Relaxed structures from a DFT study of interstitial H near the interface of amorphous Al2O3 on amorphous InGaZnO4

They can include metastable forms and reference structures, such as a clean host or a free molecule. Learned potentials proposed many of the starting structures, and made any amorphous part.

A periodic cell (Al52Ga20HIn20O158Zn20, net moment 1 μB), relaxed in HSE06:
271
Lattice="11 0 0 0 11 0 0 0 25.6374" pbc="T T T"
O 7.564 9.454 0.204
O 0.266 9.893 0.204
Ga 8.294 3.704 0.264
In 2.565 3.941 0.438
Zn 6.898 0.216 0.633
Zn 3.543 0.539 0.642
O 5.686 7.173 0.616
Ga 5.684 5.286 1.044
O 8.977 5.284 1.008
In 3.562 7.472 1.046
In 9.399 9.075 1.015
In 10.937 6.104 1.087
O 1.381 7.683 1.086
O 5.837 3.204 1.152
O 3.83 5.365 1.256
O 3.03 2.203 1.599
O 9.06 2.659 1.605
Zn 10.969 2.864 1.6
O 3.306 9.844 1.611
O 0.389 0.936 1.714
Zn 1.437 9.603 1.807
O 0.908 4.456 2.154
O 5.82 0.276 2.312
O 9.613 7.479 2.45
O 8.821 10.531 2.485
Ga 5.86 2.098 2.557
O 6.396 5.554 2.83
Zn 8.434 5.724 2.858
O 4.308 7.668 3.044
Ga 10.385 0.27 3.091
Ga 2.876 2.141 3.384
In 4.298 9.808 3.421
Zn 8.875 2.837 3.523
O 0.402 9.682 3.468
O 1.091 6.72 3.66
O 7.183 2.038 3.827
O 4.631 2.699 3.839
Ga 1.341 4.881 3.932
Ga 10.696 7.894 3.858
Zn 5.025 4.688 3.983
In 7.394 10.89 4.131
O 3.093 0.453 4.213
O 9.313 4.555 4.232
Zn 2.919 7.092 4.272
In 6.055 7.309 4.288
O 1.64 3.006 4.362
O 6.038 9.363 4.393
O 10.129 1.453 4.475
O 3.214 5.16 4.522
O 7.931 6.927 5.039
H 3.531 0.675 5.05
O 2.973 8.852 5.087
Zn 1.253 9.637 5.275
Ga 5.695 2.409 5.512
O 6.178 4.199 5.536
O 8.77 10.086 5.524
Zn 0.083 3.018 5.671
O 10.723 8.174 5.66
O 0.856 4.952 5.847
O 6.486 0.829 5.904
In 8.28 5.016 5.952
O 5.028 6.848 6.1
In 2.769 4.024 6.334
In 9.757 0.594 6.503
O 4.054 2.258 6.508
In 8.668 8.262 6.593
Zn 0.322 6.59 6.73
O 0.815 10.749 6.811
In 3.889 8.339 6.931
O 9.655 2.667 6.99
Zn 2.573 0.955 7.231
O 1.418 2.593 7.203
O 4.091 10.425 7.314
Zn 5.63 5.425 7.391
O 9.447 6.37 7.359
O 1.717 7.787 7.633
In 6.353 10.845 7.685
O 7.441 4.514 7.789
O 7.041 8.839 7.819
O 3.989 4.47 7.94
Ga 0.81 9.381 8.093
O 8.415 0.469 8.153
In 8.063 2.611 8.502
Ga 4.38 2.731 8.543
O 6.056 1.925 8.618
O 10.101 9.093 8.714
In 0.234 3.072 8.865
Zn 8.591 5.565 9.005
O 4.186 8.359 9.037
O 3.291 1.219 9.139
Ga 3.87 10.254 9.215
O 5.888 6.141 9.285
O 1.979 9.817 9.474
O 10.949 1.125 9.574
O 9.422 3.824 9.637
Zn 2.287 7.601 9.592
In 6.291 8.164 9.661
O 5.669 10.435 9.802
O 1.692 3.938 10.031
In 9.333 10.946 9.997
Zn 1.637 0.564 10.234
Ga 9.984 7.934 10.219
O 8.334 7.07 10.253
O 4.527 3.459 10.367
Ga 4.729 5.312 10.42
O 0.507 6.969 10.426
Zn 6.108 1.293 10.552
O 8.062 1.533 10.596
O 3.237 6.448 10.797
Ga 2.884 3.056 11.202
O 9.755 9.412 11.364
In 1.238 5.379 11.625
In 9.171 2.86 11.735
O 2.191 1.47 11.781
O 3.394 9.382 11.905
Zn 7.556 6.287 11.996
Ga 4.236 7.548 12.019
O 5.902 8.51 11.973
O 5.462 5.957 12.065
O 10.93 3.748 12.193
O 5.261 1.247 12.259
O 8.126 4.533 12.432
Zn 5.008 10.359 12.432
O 2.863 4.294 12.526
O 10.148 1.165 12.848
Ga 0.971 1.317 13.14
O 8.305 7.763 13.243
Ga 9.8 8.946 13.156
Ga 2.285 9.127 13.372
Zn 4.358 4.928 13.474
O 3.271 7.356 13.545
O 0.552 8.28 13.468
Ga 5.944 2.058 13.719
O 0.62 5.609 13.698
O 7.795 2.209 13.83
Ga 6.693 8.45 13.786
Al 0.001 4.01 13.944
O 5.878 3.859 14.044
O 1.533 10.775 13.957
Al 7.76 4.075 14.093
O 6.256 10.201 14.091
O 1.02 2.649 14.373
O 9.496 9.939 14.646
Al 0.657 6.986 14.7
In 9.299 1.062 14.825
O 9.477 3.88 14.865
O 7.473 5.589 15.066
O 3.114 9.241 15.133
O 5.746 7.619 15.237
O 5.317 1.46 15.393
O 4.141 5.71 15.382
Al 3.658 7.519 15.354
O 10.21 7.24 15.652
Al 1.957 10.45 15.694
Al 6.184 10.941 15.69
O 1.99 6.779 15.787
O 3.078 3.42 15.874
Al 5.84 5.691 15.852
Al 1.4 2.552 16.134
Al 2.49 5.068 16.145
Al 8.644 6.494 16.085
Al 9.836 8.976 16.117
O 7.821 0.311 16.243
O 2.241 1.022 16.325
O 10.53 1.888 16.439
Al 4.598 2.765 16.438
O 0.705 4.282 16.393
O 8.189 8.245 16.387
O 0.481 9.665 16.395
Al 9.843 3.585 16.691
O 5.752 4.1 16.797
O 5.535 9.761 16.809
Al 6.509 8.222 16.944
O 8.077 2.802 17.238
O 8.919 5.139 17.221
O 3.973 7.686 17.31
O 6.649 6.396 17.38
Al 7.287 4.308 17.636
O 2.728 10.176 17.701
Al 7.899 1.155 17.79
O 4.293 1.929 17.944
O 2.595 5.235 17.907
Al 4.196 9.33 17.858
O 1.531 2.548 18.116
Al 0.989 9.582 18.102
Al 2.632 1.058 18.164
Al 2.751 6.901 18.355
O 10.285 3.491 18.532
Al 1.12 4.331 18.503
O 10.175 9.082 18.537
O 1.377 7.953 18.586
O 6.485 0.537 18.659
Al 10.887 1.794 18.701
O 6.73 8.497 18.725
O 9.327 0.807 18.758
O 0.092 5.757 18.848
O 0.854 0.191 18.858
Al 9.451 5.046 19.214
Al 7.197 6.784 19.153
O 7.452 4.737 19.34
O 8.93 6.832 19.345
Al 10.685 7.429 19.27
Al 5.111 1.501 19.48
O 4.552 9.354 19.638
Al 9.482 10.291 19.646
Al 6.38 9.969 19.797
O 3.343 0.872 19.897
O 3.467 6.768 19.967
O 1.836 4.272 20.301
O 5.974 2.802 20.447
O 5.95 6.391 20.36
O 0.43 1.893 20.485
O 7.996 10.168 20.502
Al 0.96 0.18 20.735
Al 4.851 7.768 20.749
Al 6.144 4.622 20.777
O 2.054 9.745 20.843
O 5.576 0.351 20.891
O 9.766 4.704 20.939
Al 2.935 5.467 21.023
O 0.104 7.455 20.994
Al 3.742 10.448 20.952
O 10.434 10.343 21.083
Al 1.301 3.025 21.431
O 6.202 8.789 21.46
O 4.36 4.562 21.614
Al 6.594 1.665 21.794
Al 0.065 5.763 21.799
Al 1.661 8.155 21.754
O 3.618 8.279 22.002
O 1.837 6.282 22.143
Al 7.597 9.617 22.127
O 8.253 2.333 22.215
O 7.176 4.842 22.292
Al 8.86 4.185 22.372
O 0.99 0.426 22.545
O 2.676 2.445 22.468
O 0.455 3.982 22.614
O 3.859 10.938 22.75
Al 4.132 3.348 22.881
Al 10.601 10.211 22.867
O 7.014 0.109 23.008
O 9.053 9.056 22.982
O 5.599 2.379 23.107
O 9.791 5.918 23.082
Al 2.456 0.852 23.29
O 0.758 8.826 23.257
O 5.031 6.462 23.576
Al 4.149 7.928 23.62
Al 6.567 5.749 23.691
Al 9.277 7.44 23.741
Al 5.354 10.842 23.704
Al 8.674 1.683 23.825
O 9.975 0.506 24.166
O 9.304 3.512 24.16
O 7.58 7.144 24.177
O 5.368 9.138 24.229
Al 0.083 3.908 24.293
O 4.047 3.459 24.649
O 2.839 8.06 24.76
O 2.136 0.536 24.95
Al 5.707 2.645 24.995
Al 1.041 8.38 24.985
O 6.668 4.587 25.07
O 5.19 0.807 25.201
O 7.496 1.948 25.15
O 0.995 5.11 25.177
O 10.262 7.65 25.204
Al 6.55 8.204 25.167
O 0.553 2.554 25.314
Al 0.426 0.726 25.476

A periodic cell (Al52Ga20In20O158Zn20), relaxed in r2SCAN:
270
Lattice="11 0 0 0 11 0 0 0 25.6374" pbc="T T T"
O 7.582 9.46 0.212
O 0.304 9.892 0.226
Ga 8.328 3.789 0.301
In 2.59 3.934 0.486
Zn 6.969 0.248 0.642
Zn 3.564 0.537 0.703
O 5.716 7.17 0.672
In 9.424 9.049 1.04
Ga 5.697 5.278 1.085
O 8.972 5.361 1.124
In 3.579 7.49 1.08
O 5.82 3.22 1.154
In 10.967 6.124 1.237
O 1.393 7.699 1.154
O 3.842 5.373 1.307
O 9.134 2.674 1.541
O 3.368 9.764 1.546
Zn 0.034 2.874 1.614
O 0.445 0.952 1.699
O 3.088 2.213 1.66
Zn 1.489 9.63 1.843
O 0.969 4.432 2.231
O 5.817 0.268 2.305
O 8.82 10.593 2.391
Ga 5.805 2.107 2.552
O 9.681 7.568 2.592
O 6.388 5.517 2.871
Ga 10.401 0.266 3.023
Zn 8.479 5.826 3.008
O 4.27 7.654 3.106
Zn 8.894 2.875 3.449
Ga 2.855 2.046 3.463
O 0.448 9.739 3.525
In 4.271 9.829 3.454
O 7.219 2.048 3.719
O 1.037 6.691 3.765
O 4.626 2.651 3.905
O 2.92 0.327 4.003
Zn 4.983 4.67 4.008
Ga 1.349 4.832 4.022
Ga 10.79 8.022 4.028
In 7.357 10.888 4.009
O 9.425 4.533 4.214
In 6.061 7.277 4.241
Zn 2.862 7.098 4.312
O 10.148 1.46 4.377
O 6.039 9.343 4.395
O 1.67 2.956 4.509
O 3.207 5.159 4.625
O 7.947 6.788 4.979
O 2.909 8.847 5.141
Zn 1.69 10.356 5.076
O 8.71 9.956 5.368
Ga 5.703 2.391 5.536
O 6.223 4.184 5.514
Zn 0.052 3.017 5.774
O 6.718 0.92 5.896
O 0.858 4.878 5.915
O 10.699 8.147 5.876
In 8.332 4.793 5.967
O 5.094 6.797 6.079
In 9.575 0.597 6.245
In 2.755 3.955 6.458
In 8.633 8.137 6.533
O 4.167 2.381 6.626
O 9.339 2.732 6.663
O 0.643 10.766 6.667
Zn 0.259 6.44 6.782
In 3.919 8.263 6.886
O 4.443 10.281 7.188
Zn 5.668 5.354 7.286
O 1.239 2.682 7.433
O 9.386 6.221 7.369
O 1.748 7.562 7.567
Ga 0.695 9.118 7.615
In 6.472 10.762 7.582
O 7.365 4.414 7.832
O 7.135 8.773 7.825
Zn 1.702 0.872 7.984
O 8.564 0.419 8.07
O 4.037 4.511 8.124
In 8.091 2.528 8.437
Ga 4.438 2.577 8.519
O 6.125 1.769 8.63
O 10.127 8.987 8.619
Zn 8.436 5.524 9.011
O 4.143 8.325 9.023
O 1.947 9.832 8.999
Ga 3.943 10.253 8.981
O 3.332 1.099 9.13
O 5.941 6.153 9.219
In 0.302 3.099 9.304
Zn 2.266 7.656 9.521
O 0.283 1 9.623
O 9.378 3.745 9.632
In 6.261 8.166 9.64
O 5.71 10.323 9.808
In 9.555 10.876 9.849
Ga 4.597 5.201 10.02
O 1.909 4.002 10.085
Ga 10.011 7.862 10.135
O 8.346 7.032 10.249
O 4.614 3.345 10.352
O 0.556 6.943 10.382
Zn 6.223 1.138 10.532
O 8.175 1.365 10.531
Zn 1.903 0.009 10.608
O 3.241 6.384 10.693
Ga 3.02 2.997 11.264
O 9.836 9.365 11.273
In 1.343 5.401 11.626
O 3.031 9.698 11.719
O 2.191 1.476 11.782
In 9.096 2.75 11.771
O 5.506 5.816 11.966
Zn 7.531 6.229 11.951
Ga 4.308 7.245 11.977
O 5.693 8.511 11.972
O 10.934 3.682 12.051
O 5.25 1.206 12.182
Zn 4.837 10.332 12.261
O 8.154 4.503 12.418
O 2.902 4.251 12.588
O 10.161 1.127 12.823
Ga 0.973 1.331 13.129
O 8.218 7.795 13.13
Ga 9.761 8.928 13.062
Ga 2.222 9.164 13.308
Zn 4.469 4.806 13.425
O 3.247 7.464 13.409
O 0.514 8.264 13.408
O 0.557 5.589 13.608
Ga 5.965 1.95 13.671
O 7.822 2.149 13.742
Ga 6.624 8.487 13.731
Al 10.952 3.981 13.815
O 5.918 3.753 14.034
O 6.21 10.238 14.035
O 1.45 10.782 13.977
Al 7.753 4.051 14.075
O 1.008 2.686 14.335
Al 0.619 6.962 14.625
O 9.463 9.907 14.562
In 9.319 1.024 14.809
O 9.47 3.858 14.814
O 7.446 5.592 15.017
O 3.084 9.249 15.074
O 5.722 7.649 15.203
O 4.15 5.724 15.281
Al 3.65 7.537 15.279
O 5.323 1.448 15.374
O 10.184 7.214 15.586
O 1.986 6.765 15.666
Al 1.937 10.446 15.694
Al 6.176 10.925 15.663
O 3.081 3.423 15.84
Al 5.827 5.727 15.843
Al 9.822 8.961 16.027
Al 1.394 2.559 16.102
Al 2.49 5.072 16.09
Al 8.618 6.484 16.058
O 7.827 0.271 16.22
O 2.24 1.031 16.3
O 10.535 1.883 16.396
Al 4.604 2.766 16.408
O 0.701 4.284 16.397
O 8.189 8.25 16.356
O 0.437 9.667 16.388
Al 9.85 3.581 16.659
O 5.741 4.125 16.773
O 5.518 9.764 16.795
Al 6.519 8.249 16.934
O 8.063 2.773 17.186
O 8.902 5.122 17.177
O 3.951 7.685 17.265
O 6.649 6.428 17.351
Al 7.285 4.274 17.619
O 2.707 10.17 17.663
Al 7.907 1.13 17.769
Al 4.176 9.325 17.845
O 4.301 1.938 17.924
O 2.602 5.248 17.856
Al 2.631 1.064 18.149
O 1.527 2.55 18.105
Al 0.958 9.581 18.104
Al 2.76 6.901 18.347
O 10.264 3.478 18.514
Al 1.13 4.338 18.472
O 6.49 0.529 18.642
O 1.378 7.945 18.553
O 10.185 9.083 18.597
Al 10.892 1.799 18.731
O 6.758 8.516 18.713
O 9.331 0.805 18.756
O 0.089 5.749 18.831
O 0.864 0.197 18.865
Al 7.201 6.793 19.138
Al 9.453 5.029 19.219
O 7.459 4.723 19.318
O 8.933 6.818 19.338
Al 10.689 7.424 19.274
Al 5.122 1.508 19.469
O 4.55 9.343 19.625
Al 9.48 10.299 19.677
Al 6.385 9.971 19.796
O 3.345 0.876 19.878
O 3.468 6.765 19.956
O 1.843 4.275 20.286
O 5.952 6.386 20.337
O 0.436 1.901 20.503
O 5.997 2.792 20.45
O 7.99 10.188 20.527
Al 0.974 0.183 20.754
Al 6.152 4.617 20.775
Al 4.851 7.761 20.752
O 5.569 0.346 20.875
O 9.781 4.695 20.945
O 2.07 9.744 20.851
Al 2.941 5.467 21.022
O 0.122 7.452 20.995
Al 3.76 10.464 20.95
O 10.44 10.362 21.11
Al 1.315 3.038 21.444
O 6.208 8.771 21.455
O 4.373 4.566 21.602
Al 6.602 1.646 21.823
Al 0.076 5.768 21.816
Al 1.673 8.157 21.778
O 3.627 8.252 22.018
Al 7.592 9.608 22.148
O 1.851 6.276 22.156
O 8.271 2.332 22.257
O 7.19 4.851 22.291
Al 8.872 4.191 22.387
O 2.698 2.454 22.468
O 1.016 0.427 22.567
O 0.48 4.001 22.64
O 3.875 10.933 22.756
Al 4.146 3.372 22.897
Al 10.612 10.219 22.895
O 6.972 0.087 23.012
O 9.059 9.066 23.005
O 5.618 2.41 23.116
O 9.794 5.932 23.088
Al 2.485 0.864 23.31
O 0.76 8.819 23.28
O 5.029 6.413 23.602
Al 4.143 7.88 23.641
Al 6.588 5.747 23.707
Al 9.286 7.448 23.772
Al 5.342 10.804 23.752
Al 8.724 1.728 23.882
O 10.005 0.523 24.196
O 9.332 3.546 24.197
O 7.583 7.153 24.192
Al 0.12 3.945 24.33
O 5.353 9.099 24.259
O 4.061 3.475 24.665
O 2.822 7.998 24.767
O 2.183 0.538 24.973
Al 5.719 2.636 25.007
Al 1.047 8.36 25.021
O 6.72 4.603 25.098
O 5.197 0.807 25.221
O 7.506 1.948 25.171
O 10.271 7.637 25.243
Al 6.56 8.203 25.207
O 0.618 2.571 25.314
O 0.988 5.146 25.258
Al 0.469 0.73 25.482
